Relaxed crystal structures

LiCd2Cl5 (P3m1), relaxed in r2SCAN+D4:
{"group": "P3m1", "cell": {"a": 3.887, "c": 14.719}, "sites": [["Li", "1a", 0, 0, 0.037], ["Cl", "1b", "1/3", "2/3", 0.0375], ["Cl", "1a", 0, 0, 0.2452], ["Cd", "1c", "2/3", "1/3", 0.3406], ["Cl", "1b", "1/3", "2/3", 0.4364], ["Cl", "1c", "2/3", "1/3", 0.6399], ["Cd", "1b", "1/3", "2/3", 0.7357], ["Cl", "1a", 0, 0, 0.831]]}

LiCd2Br2Cl3 (P3m1), relaxed in r2SCAN+D4:
{"group": "P3m1", "cell": {"a": 3.938, "c": 15.398}, "sites": [["Li", "1a", 0, 0, 0.007], ["Cl", "1b", "1/3", "2/3", 0.007], ["Br", "1a", 0, 0, 0.2179], ["Cd", "1c", "2/3", "1/3", 0.3207], ["Cl", "1b", "1/3", "2/3", 0.4109], ["Cl", "1c", "2/3", "1/3", 0.6035], ["Cd", "1b", "1/3", "2/3", 0.6937], ["Br", "1a", 0, 0, 0.7964]]}

LiCd2BrCl4 (P3m1), relaxed in r2SCAN+D4:
{"group": "P3m1", "cell": {"a": 3.9, "c": 15.26}, "sites": [["Li", "1c", "2/3", "1/3", 0], ["Cl", "1b", "1/3", "2/3", 0.0007], ["Cl", "1a", 0, 0, 0.209], ["Cd", "1c", "2/3", "1/3", 0.3013], ["Cl", "1b", "1/3", "2/3", 0.3931], ["Cl", "1c", "2/3", "1/3", 0.5889], ["Cd", "1b", "1/3", "2/3", 0.6813], ["Br", "1a", 0, 0, 0.7865]]}

LiCd2BrCl4 (R3m), relaxed in r2SCAN+D4:
{"group": "R3m", "cell": {"a": 3.902, "c": 45.592}, "sites": [["Li", "3a", 0, 0, 0.6667], ["Cl", "3a", 0, 0, 0.3329], ["Cl", "3a", 0, 0, 0.0682], ["Cd", "3a", 0, 0, 0.4324], ["Cl", "3a", 0, 0, 0.7964], ["Br", "3a", 0, 0, 0.928], ["Cd", "3a", 0, 0, 0.2262], ["Cl", "3a", 0, 0, 0.5286]]}

LiCd2BrCl4 (P3m1), relaxed in r2SCAN+D4:
{"group": "P3m1", "cell": {"a": 3.908, "c": 15.025}, "sites": [["Li", "1c", "2/3", "1/3", 0.008], ["Cl", "1b", "1/3", "2/3", -0.0041], ["Cl", "1c", "2/3", "1/3", 0.1964], ["Cd", "1b", "1/3", "2/3", 0.2899], ["Cl", "1a", 0, 0, 0.3819], ["Cl", "1c", "2/3", "1/3", 0.5805], ["Cd", "1b", "1/3", "2/3", 0.6754], ["Br", "1a", 0, 0, 0.7809]]}

LiCd2BrCl4 (R3m), relaxed in HSE06+D3:
{"group": "R3m", "cell": {"a": 3.883, "c": 44.203}, "sites": [["Li", "3a", 0, 0, 0.6667], ["Cl", "3a", 0, 0, 0.333], ["Cl", "3a", 0, 0, 0.0673], ["Cd", "3a", 0, 0, 0.4323], ["Cl", "3a", 0, 0, 0.7971], ["Br", "3a", 0, 0, 0.9295], ["Cd", "3a", 0, 0, 0.2268], ["Cl", "3a", 0, 0, 0.5284]]}

LiCd2BrCl4 (Cm), relaxed in r2SCAN+D4:
{"group": "Cm", "cell": {"a": 12.446, "b": 3.811, "c": 9.38, "beta": 120.04}, "sites": [["Cd", "2a", 0, 0, 0], ["Cd", "2a", 0.5909, 0, 0.4142], ["Li", "2a", 0.1885, 0, 0.7937], ["Br", "2a", 0.1998, 0, 0.3143], ["Cl", "2a", 0.3991, 0, 0.0977], ["Cl", "2a", 0.5919, 0, 0.9015], ["Cl", "2a", 0.7857, 0, 0.7271], ["Cl", "2a", 0.0045, 0, 0.5129]]}

LiCd2BrCl4 (P-3m1), relaxed in r2SCAN+D4:
{"group": "P-3m1", "cell": {"a": 3.92, "c": 29.6}, "sites": [["Li", "2d", "2/3", "1/3", 0.0363], ["Cl", "2d", "1/3", "2/3", 0.0478], ["Cl", "2d", "2/3", "1/3", 0.1492], ["Cd", "2d", "1/3", "2/3", 0.1962], ["Cl", "2c", 0, 0, 0.2432], ["Cl", "2d", "1/3", "2/3", 0.3438], ["Cd", "2c", 0, 0, 0.391], ["Br", "2d", "2/3", "1/3", 0.4449]]}
